Relaxed structures from a DFT study of these cases:
- cleavage on the (11-20) plane of AlN (P63mc); wurtzite structure
- the (11-20) surface of AlN (P63mc); wurtzite structure, cut between atomic planes 1.55 Å apart, with Al and N outermost on both sides

They can include metastable forms, forms that only their symmetry keeps from distorting, and reference structures, such as a clean host or a free molecule. Many lattices were held, and may come from another functional. Learned potentials proposed many of the starting structures, and made any amorphous part.

A slab (24 Al and 24 N atoms), relaxed in r2SCAN with the first 16 atoms held:
48
Lattice="4.9754 0 0 0 5.3778 0 0 0 29.6" pbc="T T F"
N 0.6 1.792 12.46
Al 2.499 1.792 12.46
Al 0.011 3.585 12.46
N 3.088 3.585 12.46
Al 0.011 0.896 14.012
N 3.088 0.896 14.012
N 0.6 4.481 14.012
Al 2.499 4.481 14.012
N 0.6 1.792 15.565
Al 2.499 1.792 15.565
Al 0.011 3.585 15.565
N 3.088 3.585 15.565
Al 0.011 0.896 17.117
N 3.088 0.896 17.117
N 0.6 4.481 17.117
Al 2.499 4.481 17.117
N 0.637 1.792 6.265
N 3.125 3.586 6.265
Al 2.403 1.954 6.439
Al 4.891 3.423 6.439
Al 0.02 0.883 7.753
N 3.099 0.897 7.795
N 0.611 4.48 7.795
Al 2.508 4.494 7.753
N 0.598 1.783 9.35
N 3.086 3.594 9.35
Al 2.5 1.797 9.366
Al 0.012 3.58 9.366
Al 0.013 0.896 10.904
N 3.089 0.896 10.908
N 0.602 4.481 10.908
Al 2.501 4.482 10.904
N 0.601 1.792 18.669
Al 2.5 1.793 18.673
Al 0.012 3.585 18.673
N 3.088 3.585 18.669
Al 0.009 0.892 20.211
N 3.083 0.905 20.228
N 0.595 4.472 20.228
Al 2.497 4.486 20.211
N 0.606 1.791 21.782
Al 2.503 1.805 21.823
Al 0.015 3.572 21.823
N 3.094 3.586 21.782
Al 4.885 0.734 23.138
Al 2.397 4.643 23.138
N 3.119 0.897 23.313
N 0.631 4.48 23.313
